Relaxed structures from a DFT study of the etch step (*O)2Si(OH)2 + H3PO4(g) → (*O)Si(OH)2(OPO(OH)2) + *OH (H3PO4 breaking the Si-O back bond) on α-quartz SiO2(0001) with 9.7 geminal silanols per nm²

They can include metastable forms, forms that only their symmetry keeps from distorting, and reference structures, such as a clean host or a free molecule. Many lattices were held, and may come from another functional. Learned potentials proposed many of the starting structures, and made any amorphous part.

A slab (31 H, 88 O, 1 P and 35 Si atoms), relaxed in r2SCAN+rVV10 with the first 56 atoms held:
155
Lattice="12.8783 0 0 -6.4392 11.153 0 0 0 27.5" pbc="T T F"
O 4.898 0.035 6
H 0.004 0.703 6.009
O 0.299 1.628 6
H 8.283 2.296 6.009
O 8.578 3.221 6
H 3.683 3.89 6.009
O 3.978 4.815 6
H -0.916 5.483 6.009
O -0.621 6.408 6
H 7.363 7.076 6.009
O 7.658 8.001 6
H 2.764 8.669 6.009
O 3.058 9.595 6
H -1.836 10.263 6.009
H 6.634 0.006 6.192
H 2.035 1.599 6.192
H 10.314 3.192 6.192
H 5.714 4.786 6.192
H 1.115 6.379 6.192
H -3.484 7.972 6.192
H 4.794 9.565 6.192
O 7.541 0.274 6.441
O 2.942 1.867 6.441
O -1.658 3.46 6.441
O 6.621 5.053 6.441
O 2.022 6.647 6.441
O -2.578 8.24 6.441
O 5.701 9.833 6.441
Si 4.106 0.968 7.098
Si -0.493 2.562 7.098
Si 7.786 4.155 7.098
Si 3.187 5.748 7.098
Si -1.413 7.341 7.098
Si 6.866 8.935 7.098
Si 2.267 10.528 7.098
O 9.677 0.513 7.697
O 5.077 2.107 7.697
O 0.478 3.7 7.697
O 8.757 5.293 7.697
O 4.157 6.887 7.697
O -0.442 8.48 7.697
O -5.042 10.073 7.697
O -0.869 1.538 8.291
O 7.41 3.131 8.291
O 2.81 4.724 8.291
O -1.789 6.317 8.291
O 6.49 7.911 8.291
O 1.891 9.504 8.291
O -2.709 11.097 8.291
Si 10.744 0.739 8.89
Si 6.144 2.333 8.89
Si 1.545 3.926 8.89
Si -3.054 5.519 8.89
Si 5.225 7.113 8.89
Si 0.625 8.706 8.89
Si -3.974 10.299 8.89
O 6.591 0.909 9.497
O 2.037 2.522 9.514
O 10.315 4.097 9.463
O 5.712 5.705 9.503
O 1.115 7.294 9.491
O -3.489 8.887 9.492
O 4.786 10.466 9.463
O 10.054 1.565 10.087
O 5.469 3.17 10.094
O 0.867 4.767 10.09
O 9.149 6.367 10.1
O 4.484 7.93 10.063
O -0.065 9.543 10.096
O -4.647 11.147 10.09
Si 4.425 9.425 10.645
Si 1.777 1.479 10.716
Si 10.016 3.067 10.67
Si 5.422 4.66 10.704
Si 0.847 6.258 10.704
Si -3.753 7.865 10.718
Si -0.127 11.033 10.715
O 8.553 3.303 11.297
O 2.955 9.683 11.255
O 4.874 0.084 11.423
O 0.316 1.654 11.404
O 3.96 4.847 11.359
O -0.607 6.475 11.369
O 7.688 8.137 11.41
O 7.439 0.136 11.849
O -1.732 3.285 11.8
O 6.547 4.884 11.846
O 1.988 6.48 11.832
O -2.605 8.084 11.835
O 5.505 9.602 11.821
O 2.881 1.674 11.883
Si 2.332 10.602 12.432
Si -0.435 2.621 12.477
Si 7.864 4.189 12.461
Si 3.271 5.764 12.501
Si -1.31 7.392 12.501
Si 6.859 9.031 12.473
Si 4.161 0.973 12.578
H 0.847 0.01 12.809
O 9.851 0.54 12.916
O 0.588 3.761 12.959
O 8.922 5.282 12.991
O 4.367 6.824 13.022
O -0.234 8.468 13.037
O -5.156 10.315 12.968
O 5.199 2.072 13.146
O 7.475 3.266 13.721
O 1.976 9.725 13.741
O 3.709 0.076 13.835
O -0.861 1.737 13.758
O 2.806 4.895 13.783
O -1.76 6.509 13.776
O 6.512 8.157 13.782
Si 10.763 0.83 14.234
Si 6.24 2.429 14.341
Si 1.503 4.063 14.263
Si -3.021 5.627 14.271
Si 5.3 7.212 14.294
Si 0.773 8.789 14.27
O 1.939 2.677 14.949
O 1.543 7.519 14.907
O 5.043 10.691 14.876
O 6.964 1.159 15.043
O -2.297 4.368 14.985
O 6.11 5.998 14.991
H 1.104 6.661 15.119
H 4.614 9.841 15.103
H -5.587 10.62 15.069
H 6.585 0.27 15.209
H 10.173 3.496 15.164
H 5.752 5.107 15.214
O -2.771 9.009 15.162
Si -3.291 10.533 15.159
H 8.9 1.505 15.277
O 9.855 1.709 15.273
H -0.303 4.84 15.322
O 0.647 5.047 15.26
H 8.005 6.403 15.267
O 8.972 6.55 15.292
H 3.405 7.857 15.282
O 4.358 8.071 15.319
H -3.32 8.207 15.317
O 5.537 3.429 15.413
O -0.054 9.662 15.378
H -0.956 9.328 15.543
H 2.507 2.73 15.749
O -4.825 10.744 15.654
H 4.838 3.097 16.028
O 3.969 0.11 16.418
O 3.644 2.543 17.033
H 1.606 0.321 17.268
P 3.539 1.139 17.512
O 2.127 0.712 18.009
O 4.463 0.86 18.747
H 5.072 1.586 18.922

A slab (31 H, 88 O, 1 P and 35 Si atoms), relaxed in r2SCAN+rVV10 with the first 56 atoms held:
155
Lattice="12.8783 0 0 -6.4392 11.153 0 0 0 27.5" pbc="T T F"
O 4.898 0.035 6
H 0.004 0.703 6.009
O 0.299 1.628 6
H 8.283 2.296 6.009
O 8.578 3.221 6
H 3.683 3.89 6.009
O 3.978 4.815 6
H -0.916 5.483 6.009
O -0.621 6.408 6
H 7.363 7.076 6.009
O 7.658 8.001 6
H 2.764 8.669 6.009
O 3.058 9.595 6
H -1.836 10.263 6.009
H 6.634 0.006 6.192
H 2.035 1.599 6.192
H 10.314 3.192 6.192
H 5.714 4.786 6.192
H 1.115 6.379 6.192
H -3.484 7.972 6.192
H 4.794 9.565 6.192
O 7.541 0.274 6.441
O 2.942 1.867 6.441
O -1.658 3.46 6.441
O 6.621 5.053 6.441
O 2.022 6.647 6.441
O -2.578 8.24 6.441
O 5.701 9.833 6.441
Si 4.106 0.968 7.098
Si -0.493 2.562 7.098
Si 7.786 4.155 7.098
Si 3.187 5.748 7.098
Si -1.413 7.341 7.098
Si 6.866 8.935 7.098
Si 2.267 10.528 7.098
O 9.677 0.513 7.697
O 5.077 2.107 7.697
O 0.478 3.7 7.697
O 8.757 5.293 7.697
O 4.157 6.887 7.697
O -0.442 8.48 7.697
O -5.042 10.073 7.697
O -0.869 1.538 8.291
O 7.41 3.131 8.291
O 2.81 4.724 8.291
O -1.789 6.317 8.291
O 6.49 7.911 8.291
O 1.891 9.504 8.291
O -2.709 11.097 8.291
Si 10.744 0.739 8.89
Si 6.144 2.333 8.89
Si 1.545 3.926 8.89
Si -3.054 5.519 8.89
Si 5.225 7.113 8.89
Si 0.625 8.706 8.89
Si -3.974 10.299 8.89
O 6.613 0.91 9.484
O 2.051 2.529 9.529
O 10.318 4.098 9.461
O 5.705 5.701 9.502
O 1.123 7.299 9.492
O -3.49 8.884 9.491
O 4.783 10.464 9.463
O 10.052 1.57 10.086
O 5.469 3.162 10.102
O 0.852 4.774 10.08
O 9.148 6.36 10.104
O 4.474 7.929 10.058
O -0.069 9.545 10.094
O -4.641 11.145 10.095
Si 4.406 9.425 10.641
Si 1.743 1.479 10.725
Si 10.005 3.071 10.67
Si 5.408 4.658 10.702
Si 0.835 6.262 10.699
Si -3.78 7.858 10.706
Si -0.12 11.041 10.7
O 2.929 9.69 11.233
O 0.263 1.712 11.325
O 8.534 3.318 11.275
O 3.941 4.84 11.349
O -0.624 6.514 11.347
O 4.869 0.127 11.375
O 7.644 8.121 11.365
O -1.769 3.298 11.823
O 1.964 6.468 11.842
O 5.463 9.586 11.835
O 7.419 0.135 11.86
O 2.842 1.649 11.915
O 6.524 4.885 11.851
O -2.654 8.094 11.853
Si 6.829 9.014 12.448
Si 2.32 10.597 12.427
Si -0.455 2.614 12.46
Si 7.835 4.169 12.458
Si 3.249 5.744 12.502
Si -1.335 7.405 12.491
Si 4.139 0.94 12.566
H -4.248 10.309 12.842
O 9.834 0.535 12.916
O 0.579 3.753 12.944
O -5.212 10.316 12.906
O 8.881 5.257 13.027
O 4.34 6.799 13.035
O -0.289 8.499 13.053
O 5.123 1.977 13.288
O 7.425 3.203 13.673
O 1.966 9.7 13.724
O -2.795 10.999 13.682
O -0.88 1.758 13.757
O 2.785 4.855 13.771
O -1.773 6.5 13.753
O 6.484 8.148 13.763
Si 10.751 0.844 14.228
Si 1.477 4.045 14.259
Si -3.044 5.646 14.276
Si 5.284 7.202 14.295
Si 0.755 8.785 14.267
Si 6.228 2.406 14.405
O 1.504 7.488 14.876
H -5.484 10.725 14.898
O 5.013 10.712 14.897
O 1.954 2.674 14.974
O -2.338 4.408 15.042
O 6.11 6.002 14.995
O 6.99 1.164 15.115
H 1.057 6.643 15.108
H 4.592 9.856 15.109
H 10.158 3.513 15.165
H 5.769 5.107 15.235
Si -3.225 10.569 15.181
H 6.629 0.268 15.279
H 8.896 1.529 15.291
O 9.846 1.75 15.251
H -0.352 4.816 15.288
O 0.608 4.992 15.278
H 8.016 6.502 15.266
O 8.983 6.646 15.256
H 3.394 7.847 15.283
O 4.344 8.065 15.32
H -3.23 8.258 15.439
O -0.023 9.663 15.407
O 5.566 3.449 15.45
O -2.684 9.08 15.476
H -0.914 9.324 15.627
O -4.788 10.756 15.578
H 1.785 2.588 15.921
O 4.019 0.409 16.22
H 5.066 3.127 16.249
H 1.645 0.649 16.907
P 3.63 1.244 17.499
O 2.065 1.327 17.502
O 4.307 2.544 17.545
O 3.963 0.318 18.731
H 4.807 0.544 19.14

A slab (31 H, 88 O, 1 P and 35 Si atoms), relaxed in r2SCAN+rVV10 with the first 56 atoms held:
155
Lattice="12.8783 0 0 -6.4392 11.153 0 0 0 27.5" pbc="T T F"
O 4.898 0.035 6
H 0.004 0.703 6.009
O 0.299 1.628 6
H 8.283 2.296 6.009
O 8.578 3.222 6
H 3.683 3.89 6.009
O 3.978 4.815 6
H -0.916 5.483 6.009
O -0.621 6.408 6
H 7.363 7.076 6.009
O 7.658 8.001 6
H 2.764 8.669 6.009
O 3.058 9.595 6
H -1.836 10.263 6.009
H 6.634 0.006 6.192
H 2.035 1.599 6.192
H 10.314 3.192 6.192
H 5.714 4.786 6.192
H 1.115 6.379 6.192
H -3.484 7.972 6.192
H 4.794 9.565 6.192
O 7.541 0.274 6.441
O 2.942 1.867 6.441
O -1.658 3.46 6.441
O 6.621 5.054 6.441
O 2.022 6.647 6.441
O -2.578 8.24 6.441
O 5.701 9.833 6.441
Si 4.106 0.968 7.098
Si -0.493 2.562 7.098
Si 7.786 4.155 7.098
Si 3.186 5.748 7.098
Si -1.413 7.342 7.098
Si 6.866 8.935 7.098
Si 2.267 10.528 7.098
O 9.677 0.514 7.697
O 5.077 2.107 7.697
O 0.478 3.7 7.697
O 8.757 5.293 7.697
O 4.157 6.887 7.697
O -0.442 8.48 7.697
O -5.042 10.073 7.697
O -0.869 1.538 8.291
O 7.41 3.131 8.291
O 2.81 4.724 8.291
O -1.789 6.317 8.291
O 6.49 7.911 8.291
O 1.891 9.504 8.291
O -2.709 11.097 8.291
Si 10.744 0.739 8.89
Si 6.144 2.333 8.89
Si 1.545 3.926 8.89
Si -3.054 5.519 8.89
Si 5.224 7.113 8.89
Si 0.625 8.706 8.89
Si -3.974 10.299 8.89
O 6.628 0.913 9.483
O 2.047 2.527 9.526
O 10.287 4.1 9.496
O 5.697 5.691 9.478
O 1.102 7.287 9.478
O -3.499 8.884 9.494
O 4.809 10.468 9.453
O 10.064 1.571 10.097
O 5.468 3.161 10.103
O 0.846 4.769 10.084
O 9.151 6.364 10.101
O 4.5 7.934 10.07
O -0.057 9.54 10.096
O -4.649 11.141 10.091
Si 4.448 9.436 10.643
Si 1.744 1.473 10.72
Si 10.017 3.064 10.71
Si 5.42 4.662 10.691
Si 0.815 6.263 10.693
Si -3.776 7.857 10.712
Si -0.106 11.036 10.693
O 2.967 9.715 11.211
O 4.866 0.104 11.331
O 0.272 1.699 11.339
O 8.561 3.269 11.384
O 3.964 4.858 11.366
O -0.628 6.512 11.375
O 7.651 8.094 11.388
O -1.723 3.305 11.835
O 6.564 4.914 11.804
O 1.959 6.487 11.815
O -2.642 8.115 11.845
O 5.512 9.611 11.833
O 7.425 0.121 11.863
O 2.85 1.643 11.898
Si 2.338 10.586 12.419
Si 4.154 0.928 12.521
Si -0.423 2.605 12.484
Si 7.846 4.218 12.485
Si 3.258 5.804 12.474
Si -1.33 7.436 12.508
Si 6.857 9.006 12.472
O 9.832 0.54 12.926
H -4.165 10.211 12.867
O -5.127 10.263 12.945
O 0.655 3.691 12.998
O 8.916 5.299 13.009
O 4.328 6.896 12.974
O 5.172 2.013 13.138
O -0.273 8.523 13.053
O 2.006 9.639 13.678
O -2.712 11.03 13.686
O -0.861 1.745 13.776
O 7.341 3.393 13.779
O 2.815 4.976 13.79
O -1.785 6.567 13.789
O 6.472 8.154 13.79
Si 10.74 0.861 14.241
Si 6.185 2.419 14.333
Si 1.563 4.077 14.285
Si -3.044 5.687 14.291
Si 5.232 7.242 14.277
Si 0.73 8.849 14.293
O 4.981 10.733 14.934
H -5.472 11.081 14.948
O 7.021 1.235 15.035
O 2.326 2.852 15.02
O -2.321 4.444 15.032
O 6.004 5.981 14.951
O 1.399 7.578 15.035
H 6.718 0.288 15.121
H 4.55 9.885 15.149
O 9.835 1.803 15.227
H 10.17 3.552 15.169
H 5.576 5.158 15.239
H 7.964 6.443 15.249
H 0.974 6.708 15.19
Si -3.253 10.761 15.206
H 8.88 1.595 15.256
H 1.897 2.005 15.27
H 4.299 3.133 15.307
H -0.328 4.786 15.271
O 0.629 4.978 15.281
O 8.919 6.633 15.263
H 3.342 7.872 15.303
O 4.296 8.074 15.323
O -0.037 9.879 15.271
O 5.265 3.244 15.438
H -3.564 8.418 15.429
O 1.719 0.278 15.452
O -3.084 9.24 15.639
O 4.152 0.524 16.169
H -0.202 9.854 16.259
H 5.387 2.398 17.083
P 4.807 0.388 17.597
O -0.636 10.458 17.678
O 5.293 1.84 17.885
O 3.633 0.204 18.63
H -2.83 10.457 18.977
